Relaxed structures from a DFT study of atomic H adsorbed on Co/Si-terminated CoSi(100) precovered with 14.1 Si per nm²

They can include metastable forms and reference structures, such as a clean host or a free molecule. Learned potentials proposed many of the starting structures, and made any amorphous part.

A slab (Co64HSi86), relaxed in rev-vdW-DF2 with the first 64 atoms held:
151
Lattice="12.4992 0 0 0 12.4992 0 0 0 25" pbc="T T F"
Co 0 2.219 6
Co 6.25 2.219 6
Co 3.125 5.344 6
Co 9.374 5.344 6
Co 0 8.469 6
Co 6.25 8.469 6
Co 3.125 11.594 6
Co 9.374 11.594 6
Si 0.983 0 6.055
Si 7.232 0 6.055
Si 4.107 3.125 6.055
Si 10.357 3.125 6.055
Si 0.983 6.25 6.055
Si 7.232 6.25 6.055
Si 4.107 9.374 6.055
Si 10.357 9.374 6.055
Si 4.687 0.58 6.874
Si 10.937 0.58 6.874
Co 2.468 1.562 6.929
Co 8.718 1.562 6.929
Si 1.562 3.704 6.874
Si 7.812 3.704 6.874
Co 5.593 4.687 6.929
Co 11.842 4.687 6.929
Si 4.687 6.829 6.874
Si 10.937 6.829 6.874
Co 2.468 7.812 6.929
Co 8.718 7.812 6.929
Si 1.562 9.954 6.874
Si 7.812 9.954 6.874
Co 5.593 10.937 6.929
Co 11.842 10.937 6.929
Co 4.687 2.468 8.21
Co 10.937 2.468 8.21
Co 1.562 5.593 8.21
Co 7.812 5.593 8.21
Co 4.687 8.718 8.21
Co 10.937 8.718 8.21
Co 1.562 11.842 8.21
Co 7.812 11.842 8.21
Si 0.58 1.562 8.264
Si 6.829 1.562 8.264
Si 3.704 4.687 8.264
Si 9.954 4.687 8.264
Si 0.58 7.812 8.264
Si 6.829 7.812 8.264
Si 3.704 10.937 8.264
Si 9.954 10.937 8.264
Co 5.344 0 9.139
Co 11.594 0 9.139
Si 3.125 0.983 9.084
Si 9.374 0.983 9.084
Co 2.219 3.125 9.139
Co 8.469 3.125 9.139
Si 0 4.107 9.084
Si 6.25 4.107 9.084
Co 5.344 6.25 9.139
Co 11.594 6.25 9.139
Si 3.125 7.232 9.084
Si 9.374 7.232 9.084
Co 2.219 9.374 9.139
Co 8.469 9.374 9.139
Si 0 10.357 9.084
Si 6.25 10.357 9.084
Co 0.008 2.207 10.427
Co 6.243 2.209 10.429
Co 3.122 5.332 10.427
Co 9.382 5.341 10.436
Co 0.019 8.466 10.425
Co 6.258 8.464 10.423
Co 3.108 11.589 10.432
Co 9.389 11.594 10.444
Si 4.104 3.116 10.475
Si 10.365 3.14 10.48
Si 7.251 6.247 10.488
Si 0.975 6.252 10.476
Si 4.109 9.368 10.465
Si 10.371 9.397 10.49
Si 0.96 12.488 10.508
Si 7.251 12.497 10.49
Si 4.687 0.576 11.277
Si 10.942 0.572 11.318
Co 8.73 1.578 11.328
Si 1.549 3.694 11.285
Si 7.822 3.742 11.27
Co 5.604 4.692 11.33
Si 4.699 6.819 11.269
Si 10.941 6.822 11.297
Co 2.472 7.811 11.331
Co 8.733 7.822 11.327
Si 1.557 9.939 11.299
Si 7.835 9.994 11.271
Co 5.601 10.946 11.323
Co 2.45 1.559 11.358
Co 11.838 4.708 11.362
Co 11.834 10.945 11.42
Co 10.954 2.471 12.617
Co 1.551 5.553 12.638
Co 4.71 8.648 12.619
Co 10.969 8.679 12.599
Si 3.687 10.92 12.639
Si 6.826 1.564 12.684
Co 4.678 2.397 12.658
Si 3.69 4.667 12.659
Co 7.864 5.633 12.736
Si 6.844 7.812 12.684
Co 1.524 11.762 12.703
Co 7.849 11.887 12.73
Si 0.561 1.588 12.765
Si 9.998 4.679 12.842
Si 0.59 7.835 12.751
Si 10.002 10.944 12.891
Si 3.063 0.832 13.448
Si 6.285 3.985 13.423
Si 3.087 7.075 13.422
Si 6.298 10.227 13.405
Si 9.376 1.011 13.5
Co 8.395 3.124 13.473
Si 12.491 3.998 13.505
Si 9.397 7.247 13.498
Co 8.412 9.374 13.476
Co 2.232 3.07 13.601
Co 2.329 9.291 13.584
Si 12.497 10.175 13.623
Co 11.566 0.056 13.749
Co 5.333 6.205 13.674
Co 11.601 6.226 13.745
Co 5.315 12.426 13.689
Si 1.133 6.14 14.902
Si 1.089 12.43 14.931
Si 7.204 0.089 15.001
Si 4.769 1.707 15.048
Si 4.321 4.168 14.993
Si 7.208 6.351 15.002
Si 4.743 7.994 15.009
Si 4.316 10.437 14.972
Si 8.487 4.393 15.319
Si 8.491 10.632 15.332
Si 10.843 1.3 15.607
Si 10.857 7.473 15.635
Si 8.549 8.232 15.639
Si 2.457 1.697 15.733
Si 8.515 1.992 15.65
Si 1.564 3.881 15.669
Si 10.725 5.137 15.688
Si 2.45 7.936 15.735
Si 1.783 10.206 15.651
Si 10.682 11.477 15.736
Si 12.001 9.572 15.951
Si 11.924 3.263 16.479
H 11.841 3.133 17.977

A slab (Co64HSi86), relaxed in rev-vdW-DF2 with the first 64 atoms held:
151
Lattice="12.4992 0 0 0 12.4992 0 0 0 25" pbc="T T F"
Co 0 2.219 6
Co 6.25 2.219 6
Co 3.125 5.344 6
Co 9.374 5.344 6
Co 0 8.469 6
Co 6.25 8.469 6
Co 3.125 11.594 6
Co 9.374 11.594 6
Si 0.983 0 6.055
Si 7.232 0 6.055
Si 4.107 3.125 6.055
Si 10.357 3.125 6.055
Si 0.983 6.25 6.055
Si 7.232 6.25 6.055
Si 4.107 9.374 6.055
Si 10.357 9.374 6.055
Si 4.687 0.58 6.874
Si 10.937 0.58 6.874
Co 2.468 1.562 6.929
Co 8.718 1.562 6.929
Si 1.562 3.704 6.874
Si 7.812 3.704 6.874
Co 5.593 4.687 6.929
Co 11.842 4.687 6.929
Si 4.687 6.829 6.874
Si 10.937 6.829 6.874
Co 2.468 7.812 6.929
Co 8.718 7.812 6.929
Si 1.562 9.954 6.874
Si 7.812 9.954 6.874
Co 5.593 10.937 6.929
Co 11.842 10.937 6.929
Co 4.687 2.468 8.21
Co 10.937 2.468 8.21
Co 1.562 5.593 8.21
Co 7.812 5.593 8.21
Co 4.687 8.718 8.21
Co 10.937 8.718 8.21
Co 1.562 11.842 8.21
Co 7.812 11.842 8.21
Si 0.58 1.562 8.264
Si 6.829 1.562 8.264
Si 3.704 4.687 8.264
Si 9.954 4.687 8.264
Si 0.58 7.812 8.264
Si 6.829 7.812 8.264
Si 3.704 10.937 8.264
Si 9.954 10.937 8.264
Co 5.344 0 9.139
Co 11.594 0 9.139
Si 3.125 0.983 9.084
Si 9.374 0.983 9.084
Co 2.219 3.125 9.139
Co 8.469 3.125 9.139
Si 0 4.107 9.084
Si 6.25 4.107 9.084
Co 5.344 6.25 9.139
Co 11.594 6.25 9.139
Si 3.125 7.232 9.084
Si 9.374 7.232 9.084
Co 2.219 9.374 9.139
Co 8.469 9.374 9.139
Si 0 10.357 9.084
Si 6.25 10.357 9.084
Co 0.02 2.21 10.422
Co 6.257 2.225 10.412
Co 3.106 5.331 10.424
Co 9.39 5.351 10.434
Co 0.009 8.469 10.418
Co 6.25 8.465 10.416
Co 3.116 11.582 10.433
Co 9.386 11.595 10.442
Si 4.107 3.125 10.463
Si 10.375 3.147 10.48
Si 0.96 6.235 10.499
Si 7.247 6.258 10.486
Si 4.105 9.378 10.478
Si 10.362 9.4 10.486
Si 0.969 12.477 10.509
Si 7.251 12.494 10.491
Si 4.701 0.587 11.266
Si 10.951 0.562 11.312
Co 2.468 1.542 11.34
Co 8.732 1.576 11.315
Si 1.556 3.679 11.301
Si 7.838 3.75 11.259
Co 5.602 4.711 11.328
Si 4.684 6.817 11.267
Si 10.939 6.82 11.309
Co 2.454 7.781 11.331
Co 8.707 7.832 11.327
Si 1.57 9.923 11.305
Si 7.81 9.993 11.285
Co 5.601 10.95 11.331
Co 11.84 4.694 11.406
Co 11.841 10.942 11.416
Co 10.968 2.445 12.579
Co 4.712 2.463 12.604
Si 3.687 4.683 12.639
Co 4.68 8.641 12.586
Co 10.954 8.702 12.58
Si 6.852 1.6 12.664
Co 1.535 5.517 12.689
Co 7.86 5.641 12.7
Si 0.576 7.836 12.74
Si 6.802 7.833 12.718
Si 3.722 10.939 12.719
Co 1.545 11.744 12.705
Co 7.866 11.887 12.735
Si 0.591 1.582 12.755
Si 10.009 4.696 12.874
Si 10.005 10.938 12.887
Si 3.114 0.817 13.417
Si 6.32 4 13.403
Co 5.372 0.066 13.547
Si 9.397 1.011 13.481
Co 8.426 3.138 13.459
Si 3.121 7.083 13.459
Si 9.373 7.271 13.485
Co 8.382 9.39 13.479
Si 6.235 10.288 13.483
Co 2.325 3.036 13.573
Si 12.496 3.911 13.626
Co 2.328 9.259 13.578
Si 0.005 10.164 13.636
Co 11.59 0.034 13.749
Co 11.562 6.291 13.717
Co 5.306 6.152 13.762
Si 1.048 6.126 14.888
Si 4.386 9.674 14.906
Si 1.129 12.411 14.914
Si 7.135 0.129 15.009
Si 4.794 1.696 15.015
Si 4.326 4.125 14.952
Si 7.257 6.331 14.955
Si 8.522 4.382 15.33
Si 8.461 10.679 15.306
Si 10.843 1.288 15.614
Si 8.532 1.997 15.616
Si 1.798 3.933 15.644
Si 4.68 7.365 15.625
Si 10.84 7.564 15.598
Si 8.521 8.263 15.638
Si 1.884 10.199 15.649
Si 2.488 1.675 15.725
Si 10.716 5.235 15.71
Si 2.347 7.87 15.712
Si 10.687 11.468 15.722
Si 12.024 3.337 16.007
Si 12.057 9.605 15.994
H 5.156 7.047 17.021

A slab (Co64HSi86), relaxed in rev-vdW-DF2 with the first 64 atoms held:
151
Lattice="12.4992 0 0 0 12.4992 0 0 0 25" pbc="T T F"
Co 0 2.219 6
Co 6.25 2.219 6
Co 3.125 5.344 6
Co 9.374 5.344 6
Co 0 8.469 6
Co 6.25 8.469 6
Co 3.125 11.594 6
Co 9.374 11.594 6
Si 0.983 0 6.055
Si 7.232 0 6.055
Si 4.107 3.125 6.055
Si 10.357 3.125 6.055
Si 0.983 6.25 6.055
Si 7.232 6.25 6.055
Si 4.107 9.374 6.055
Si 10.357 9.374 6.055
Si 4.687 0.58 6.874
Si 10.937 0.58 6.874
Co 2.468 1.562 6.929
Co 8.718 1.562 6.929
Si 1.562 3.704 6.874
Si 7.812 3.704 6.874
Co 5.593 4.687 6.929
Co 11.842 4.687 6.929
Si 4.687 6.829 6.874
Si 10.937 6.829 6.874
Co 2.468 7.812 6.929
Co 8.718 7.812 6.929
Si 1.562 9.954 6.874
Si 7.812 9.954 6.874
Co 5.593 10.937 6.929
Co 11.842 10.937 6.929
Co 4.687 2.468 8.21
Co 10.937 2.468 8.21
Co 1.562 5.593 8.21
Co 7.812 5.593 8.21
Co 4.687 8.718 8.21
Co 10.937 8.718 8.21
Co 1.562 11.842 8.21
Co 7.812 11.842 8.21
Si 0.58 1.562 8.264
Si 6.829 1.562 8.264
Si 3.704 4.687 8.264
Si 9.954 4.687 8.264
Si 0.58 7.812 8.264
Si 6.829 7.812 8.264
Si 3.704 10.937 8.264
Si 9.954 10.937 8.264
Co 5.344 0 9.139
Co 11.594 0 9.139
Si 3.125 0.983 9.084
Si 9.374 0.983 9.084
Co 2.219 3.125 9.139
Co 8.469 3.125 9.139
Si 0 4.107 9.084
Si 6.25 4.107 9.084
Co 5.344 6.25 9.139
Co 11.594 6.25 9.139
Si 3.125 7.232 9.084
Si 9.374 7.232 9.084
Co 2.219 9.374 9.139
Co 8.469 9.374 9.139
Si 0 10.357 9.084
Si 6.25 10.357 9.084
Co 0.022 2.216 10.422
Co 6.254 2.212 10.42
Co 3.11 5.335 10.433
Co 9.39 5.348 10.449
Co 6.248 8.461 10.426
Co 12.498 8.456 10.44
Co 3.112 11.58 10.427
Co 9.386 11.591 10.443
Si 4.108 3.117 10.465
Si 10.372 3.146 10.482
Si 0.962 6.237 10.506
Si 7.248 6.252 10.481
Si 4.105 9.367 10.467
Si 10.364 9.39 10.49
Si 0.967 12.489 10.492
Si 7.251 12.498 10.486
Si 4.694 0.567 11.266
Si 10.947 0.563 11.305
Co 2.47 1.557 11.331
Co 8.729 1.575 11.324
Si 1.564 3.693 11.299
Si 7.827 3.736 11.263
Co 5.595 4.695 11.323
Si 4.689 6.823 11.272
Si 10.946 6.832 11.318
Co 2.463 7.806 11.339
Co 8.736 7.836 11.328
Si 1.546 9.941 11.293
Si 7.825 9.997 11.272
Co 5.603 10.945 11.329
Co 11.84 4.703 11.418
Co 11.838 10.929 11.397
Co 4.709 2.384 12.616
Co 10.969 2.439 12.582
Si 3.695 4.681 12.648
Co 4.686 8.651 12.634
Si 3.686 10.921 12.643
Si 0.592 1.586 12.738
Si 6.843 1.565 12.687
Co 1.523 5.526 12.713
Co 7.815 5.62 12.7
Si 6.821 7.818 12.68
Co 10.959 8.698 12.696
Co 1.532 11.786 12.672
Co 7.855 11.897 12.734
Si 9.989 4.693 12.832
Si 0.592 7.836 12.75
Si 9.988 10.951 12.839
Si 3.077 0.831 13.428
Si 6.283 3.98 13.418
Si 3.067 7.086 13.44
Si 6.287 10.24 13.417
Si 9.398 1.012 13.497
Co 8.41 3.136 13.466
Si 9.301 7.2 13.47
Co 8.395 9.38 13.475
Co 2.345 3.059 13.584
Si 0.022 3.904 13.595
Co 2.27 9.32 13.581
Si 12.47 10.231 13.64
Co 11.591 0.001 13.709
Co 5.325 6.207 13.705
Co 5.316 12.437 13.704
Co 11.552 6.326 13.805
Si 1.06 6.185 14.946
Si 1.107 12.478 14.915
Si 7.212 0.099 15.003
Si 4.738 1.78 14.993
Si 4.311 4.232 15.001
Si 7.242 6.362 15.011
Si 4.729 8.007 15.027
Si 10.976 8.173 15.036
Si 4.258 10.457 14.992
Si 8.537 4.398 15.313
Si 8.511 10.653 15.328
Si 10.833 1.225 15.643
Si 8.537 2 15.625
Si 1.729 3.955 15.638
Si 1.655 10.227 15.627
Si 10.702 5.305 15.73
Si 2.423 7.974 15.703
Si 8.608 8.261 15.681
Si 10.774 11.407 15.681
Si 2.463 1.723 15.762
Si 11.941 3.332 15.891
Si 12.034 9.629 16.6
H 10.653 6.075 17.028
